Relaxed surfaces of Hg5Te8K16 (P4/mmm)

Miller indices refer to the conventional cell with roughly a = 5.8 Å, c = 33.6 Å. A slab's termination, or an adsorbate's site, needn't be the most stable one. Unless it was free, the lattice is the bulk crystal's, which may come from another functional.

A (001) slab (10 Hg, 32 K and 16 Te atoms), relaxed in r2SCAN with the first 46 atoms held:
58
Lattice="8.1835 0 0 0 8.1835 0 0 0 49.2706" pbc="T T F"
K 2.046 2.046 12.099
K 6.138 2.046 12.099
K 2.046 6.138 12.099
K 6.138 6.138 12.099
Te 0 0 14.14
Te 4.092 4.092 14.14
Hg 4.092 0 14.152
Hg 0 4.092 14.152
K 2.046 2.046 16.248
K 6.138 2.046 16.248
K 2.046 6.138 16.248
K 6.138 6.138 16.248
Te 4.092 0 18.318
Te 0 4.092 18.318
K 2.046 2.046 20.36
K 6.138 2.046 20.36
K 2.046 6.138 20.36
K 6.138 6.138 20.36
Te 0 0 22.405
Te 4.092 4.092 22.405
K 2.046 2.046 24.449
K 6.138 2.046 24.449
K 2.046 6.138 24.449
K 6.138 6.138 24.449
Te 4.092 0 26.491
Te 0 4.092 26.491
K 2.046 2.046 28.562
K 6.138 2.046 28.562
K 2.046 6.138 28.562
K 6.138 6.138 28.562
Te 0 0 30.67
Hg 4.092 0 30.658
Hg 0 4.092 30.658
Te 4.092 4.092 30.67
K 2.046 2.046 32.71
K 6.138 2.046 32.71
K 2.046 6.138 32.71
K 6.138 6.138 32.71
Te 4.092 0 34.705
Te 0 4.092 34.705
Hg 0 0 34.955
Hg 4.092 4.092 34.955
K 2.046 2.046 37.029
K 6.138 2.046 37.029
K 2.046 6.138 37.029
K 6.138 6.138 37.029
K 2.046 2.046 8.324
K 6.138 2.046 8.324
Hg 4.092 5.123 8.717
Hg 0 7.152 8.717
Te 0 4.121 10.06
Te 4.092 8.154 10.06
Te 4.092 0.031 39.208
Te 0 4.061 39.208
Hg 0 1.038 40.498
Hg 4.092 3.054 40.498
K 2.046 6.138 40.931
K 6.138 6.138 40.931

A (101) slab (20 Hg, 64 K and 32 Te atoms), relaxed in r2SCAN with the first 46 atoms held:
116
Lattice="11.5732 0 0 0 34.2036 0 0 0 26.9664" pbc="T T F"
Te 2.893 4 11.402
Te 8.68 4 11.402
K 0 5.966 11.74
K 5.787 5.966 11.74
K 2.893 22.68 11.673
K 8.68 22.68 11.673
Te 0 24.758 12.03
Te 5.787 24.758 12.03
Hg 2.893 7.989 12.087
Hg 8.68 7.989 12.087
K 0 10.055 12.442
K 5.787 10.055 12.442
K 2.893 26.769 12.375
K 8.68 26.769 12.375
Te 2.893 12.095 12.792
Te 8.68 12.095 12.792
Hg 0 28.982 12.755
Hg 5.787 28.982 12.755
K 0 14.108 13.137
K 5.787 14.108 13.137
K 2.893 31.026 13.106
K 8.68 31.026 13.106
Hg 0 33.225 13.483
Hg 5.787 33.225 13.483
K 0 18.138 13.829
K 5.787 18.138 13.829
K 2.893 1.219 13.861
K 8.68 1.219 13.861
Hg 0 3.264 14.212
Hg 5.787 3.264 14.212
Te 2.893 20.151 14.175
Te 8.68 20.151 14.175
K 0 22.191 14.525
K 5.787 22.191 14.525
K 2.893 5.476 14.591
K 8.68 5.476 14.591
Te 0 7.487 14.936
Te 5.787 7.487 14.936
Hg 2.893 24.257 14.879
Hg 8.68 24.257 14.879
K 0 26.28 15.227
K 5.787 26.28 15.227
K 2.893 9.565 15.293
K 8.68 9.565 15.293
Te 2.893 28.245 15.564
Te 8.68 28.245 15.564
Hg 0 0.184 8.24
K 0 19.087 8.177
K 5.787 19.087 8.177
K 2.885 2.037 8.589
K 8.688 2.037 8.589
Te 2.893 21.024 8.612
Te 8.68 21.024 8.612
Hg 0 4.293 8.73
Hg 5.787 4.276 8.776
K 2.879 6.552 8.831
K 8.694 6.552 8.831
K 0 22.955 8.812
K 5.787 22.955 8.813
Hg 2.895 25.301 9.153
Hg 8.678 25.301 9.153
Te 0 8.419 9.267
Te 5.787 8.381 9.251
K 0 27.393 9.474
K 5.787 27.399 9.466
K 2.899 10.351 9.601
K 8.675 10.351 9.601
K 5.787 31.514 9.944
K 0 31.375 9.997
Te 2.908 29.148 10.058
Te 8.666 29.148 10.058
K 2.892 14.751 10.42
K 8.681 14.751 10.42
Te 0 16.583 10.655
Te 5.787 16.581 10.654
Te 2.785 33.698 10.717
Te 8.788 33.698 10.717
K 2.893 18.619 11.029
K 8.68 18.619 11.029
K 5.787 1.574 11.174
K 0 1.706 11.242
K 5.787 30.54 15.724
K 0 30.672 15.792
K 2.893 13.626 15.938
K 8.68 13.626 15.938
Te 3.001 32.751 16.249
Te 8.572 32.751 16.249
Te 0 15.664 16.312
Te 5.787 15.663 16.311
K 2.894 17.495 16.546
K 8.679 17.495 16.546
Te 2.879 3.097 16.908
Te 8.694 3.097 16.908
K 0 0.732 17.022
K 5.787 0.87 16.97
K 2.888 21.894 17.366
K 8.685 21.894 17.366
K 0 4.847 17.5
K 5.787 4.852 17.492
Te 5.787 23.827 17.699
Te 0 23.865 17.715
Hg 2.892 6.945 17.814
Hg 8.681 6.945 17.814
K 2.908 25.693 18.135
K 8.666 25.693 18.135
K 0 9.29 18.153
K 5.787 9.291 18.154
Hg 0 27.969 18.19
Hg 5.787 27.952 18.236
Te 2.893 11.222 18.354
Te 8.68 11.222 18.354
K 2.902 30.209 18.378
K 8.671 30.209 18.378
Hg 5.787 32.062 18.726
K 0 13.158 18.789
K 5.787 13.159 18.789

A (001) slab (5 Hg, 16 K and 8 Te atoms), relaxed in r2SCAN with the first 21 atoms held:
29
Lattice="5.7866 0 0 0 5.7866 0 0 0 47.1961" pbc="T T F"
Te 0 0 12.065
Hg 2.893 2.893 12.077
K 2.893 0 14.173
K 0 2.893 14.173
Te 2.893 2.893 16.244
K 2.893 0 18.286
K 0 2.893 18.286
Te 0 0 20.33
K 2.893 0 22.375
K 0 2.893 22.375
Te 2.893 2.893 24.417
K 2.893 0 26.487
K 0 2.893 26.487
Te 0 0 28.595
Hg 2.893 2.893 28.583
K 2.893 0 30.636
K 0 2.893 30.636
Te 2.893 2.893 32.63
Hg 0 0 32.881
K 2.893 0 34.955
K 0 2.893 34.955
Hg 0 0 7.703
Te 2.893 2.893 8.079
K 2.893 0 9.918
K 0 2.893 9.918
Hg 0 0 37.143
Te 2.893 2.893 37.354
K 2.893 0 39.186
K 0 2.893 39.186

A (102) slab (10 Hg, 32 K and 16 Te atoms), relaxed in r2SCAN with the first 21 atoms held:
58
Lattice="5.7866 0 0 0 35.6418 0 0 0 26.6206" pbc="T T F"
Te 0 4.367 11.294
K 0 15.057 11.905
K 2.893 23.81 11.851
K 2.893 6.361 11.978
K 0 33.054 11.965
Te 2.893 16.989 12.568
Hg 0 25.933 12.579
Te 2.893 35.253 12.72
K 0 18.947 13.24
K 2.893 10.25 13.314
K 2.893 27.895 13.253
K 0 1.497 13.368
Hg 2.893 20.929 13.921
Hg 2.893 3.439 14.034
Te 0 12.184 13.977
Hg 0 30.005 13.977
K 2.893 14.118 14.641
K 0 22.871 14.587
K 0 5.421 14.715
K 2.893 32.115 14.702
Te 2.893 24.757 15.235
K 2.893 29.32 7.783
K 2.893 11.993 7.86
Hg 2.893 22.764 8.353
Hg 0 31.52 8.427
Hg 2.893 5.387 8.469
Te 0 13.843 8.617
K 0 24.741 9.027
K 0 7.297 9.202
K 2.893 15.641 9.22
K 2.893 34.175 9.432
Te 2.893 26.578 9.649
Te 2.893 9.102 9.883
Hg 0 0.551 10.103
K 0 11.073 10.632
K 2.893 19.994 10.596
K 0 28.734 10.605
Te 2.893 31.107 10.604
K 2.893 2.615 10.695
Te 0 21.907 11.082
Te 2.893 7.37 15.379
Hg 0 33.779 15.63
K 0 9.203 15.922
K 2.893 18.068 15.949
K 2.893 0.655 16.086
K 0 26.936 16.288
Te 2.893 29.232 16.277
Te 0 20.01 16.645
Te 0 2.61 16.76
K 0 13.523 17.359
K 2.893 21.912 17.373
K 2.893 4.481 17.458
K 0 31.057 17.822
Te 2.893 15.263 17.94
Hg 0 23.86 18.005
Te 2.893 33.575 17.997
K 0 17.174 18.697
K 0 35.326 18.866

A (103) slab (10 Hg, 32 K and 16 Te atoms), relaxed in r2SCAN with the first 23 atoms held:
58
Lattice="5.7866 0 0 0 37.9179 0 0 0 26.8224" pbc="T T F"
Hg 0 28.792 11.44
Te 2.893 10.027 11.54
K 2.893 16.803 11.775
K 0 35.927 11.86
Hg 2.893 23.647 12.045
Te 0 4.988 12.199
K 2.893 30.636 12.39
K 0 11.843 12.475
Te 2.893 0.076 12.925
K 0 25.472 12.985
K 2.893 6.862 13.165
Hg 0 32.619 13.411
K 2.893 20.459 13.658
K 0 1.849 13.838
Te 2.893 27.245 13.898
K 0 15.478 14.347
K 2.893 34.602 14.432
Te 0 22.333 14.623
Hg 2.893 3.674 14.777
K 2.893 10.518 15.048
K 0 29.312 14.962
Te 2.893 17.294 15.282
Hg 0 36.447 15.382
Hg 0 35.767 7.701
Te 2.893 2.224 8.097
K 0 4.058 8.341
K 2.893 23.167 8.554
Hg 0 0.661 9.146
K 0 18.156 9.264
K 0 32.66 9.397
Hg 2.893 6.084 9.526
Te 0 25.063 9.523
K 2.893 37.032 9.506
K 2.893 13.18 9.95
Te 2.893 19.99 10.096
K 2.893 26.691 10.326
K 0 8.25 10.644
Te 0 14.987 10.802
Te 2.893 33.709 10.882
K 0 21.799 11.106
K 2.893 3.108 11.326
K 2.893 24.206 15.481
K 0 5.521 15.722
Te 0 12.319 16.017
Te 2.893 31.544 15.992
K 0 19.1 16.195
K 2.893 0.628 16.493
Te 2.893 7.319 16.722
K 2.893 14.154 16.864
Te 0 2.253 17.298
K 0 32.664 17.317
Hg 2.893 21.308 17.372
K 2.893 28.193 17.404
K 0 9.166 17.559
Hg 0 26.707 17.658
K 2.893 4.151 18.271
K 0 23.27 18.508
Te 2.893 25.04 18.705

A (100) slab (20 Hg, 64 K and 32 Te atoms), relaxed in r2SCAN with the first 28 atoms held:
116
Lattice="5.7866 0 0 0 67.4211 0 0 0 27.1332" pbc="T T F"
Hg 0 0 13.567
K 2.893 2.231 13.567
Hg 0 4.305 13.567
K 2.893 6.55 13.567
Te 0 8.59 13.567
K 2.893 10.699 13.567
K 2.893 14.811 13.567
Te 0 16.855 13.567
K 2.893 18.9 13.567
K 2.893 23.012 13.567
Te 0 25.12 13.567
K 2.893 27.161 13.567
Hg 0 29.406 13.567
K 2.893 31.48 13.567
Hg 0 33.711 13.567
K 2.893 35.941 13.567
Hg 0 38.016 13.567
K 2.893 40.26 13.567
Te 0 42.301 13.567
K 2.893 44.409 13.567
K 2.893 48.521 13.567
Te 0 50.566 13.567
K 2.893 52.61 13.567
K 2.893 56.723 13.567
Te 0 58.831 13.567
K 2.893 60.871 13.567
Hg 0 63.116 13.567
K 2.893 65.191 13.567
K 2.893 6.715 7.517
K 2.893 27.037 7.495
Te 0 8.587 7.792
K 2.893 10.547 7.765
K 2.893 14.979 7.816
K 2.893 18.752 7.811
K 2.893 23.196 7.753
Te 0 25.172 7.785
Hg 0 4.494 7.885
Te 0 16.869 7.887
Hg 0 29.328 7.948
Hg 0 0.264 8.054
K 2.893 2.194 8.063
K 2.893 31.624 8.173
Te 2.893 29.061 10.344
Te 2.893 4.681 10.377
K 0 35.921 10.39
K 0 65.133 10.448
Te 2.893 12.76 10.539
Te 2.893 20.979 10.531
Hg 2.893 8.583 10.623
K 0 23.03 10.642
Hg 2.893 25.143 10.615
K 0 40.078 10.606
Hg 2.893 42.218 10.645
K 0 61.032 10.599
Te 2.893 0.061 10.68
K 0 6.622 10.685
K 0 10.698 10.653
K 0 14.798 10.68
K 0 18.927 10.683
K 0 27.107 10.691
K 0 44.506 10.677
K 0 56.614 10.677
Hg 2.893 58.897 10.65
K 0 2.322 10.788
K 0 31.485 10.807
Te 2.893 33.649 10.814
Te 2.893 46.469 10.808
K 0 48.349 10.766
K 0 52.773 10.764
Te 2.893 54.662 10.809
Te 2.893 38.254 10.913
Te 2.893 62.863 10.932
Te 2.893 4.543 16.22
Te 2.893 29.153 16.202
Te 2.893 12.758 16.325
Te 2.893 20.951 16.324
K 0 36.032 16.345
K 0 65.196 16.326
Te 2.893 67.36 16.319
K 0 14.638 16.367
K 0 19.062 16.369
K 0 40.333 16.448
K 0 52.638 16.45
K 0 60.818 16.442
K 0 6.368 16.528
Hg 2.893 8.507 16.488
K 0 10.796 16.456
K 0 22.904 16.456
Hg 2.893 25.186 16.483
K 0 27.321 16.534
Te 2.893 33.772 16.453
Hg 2.893 42.293 16.51
K 0 44.408 16.48
K 0 48.508 16.453
K 0 56.741 16.492
Hg 2.893 58.853 16.518
Te 2.893 46.47 16.594
Te 2.893 54.69 16.602
K 0 2.211 16.744
K 0 31.423 16.685
Te 2.893 38.391 16.756
Te 2.893 62.772 16.79
K 2.893 65.334 18.96
Hg 0 33.974 19.079
K 2.893 35.905 19.07
Hg 0 38.205 19.249
Te 0 50.579 19.246
Hg 0 63.039 19.185
Te 0 42.298 19.341
K 2.893 48.689 19.317
K 2.893 52.462 19.323
Te 0 58.882 19.348
K 2.893 44.258 19.368
K 2.893 56.906 19.38
K 2.893 40.426 19.616
K 2.893 60.747 19.638
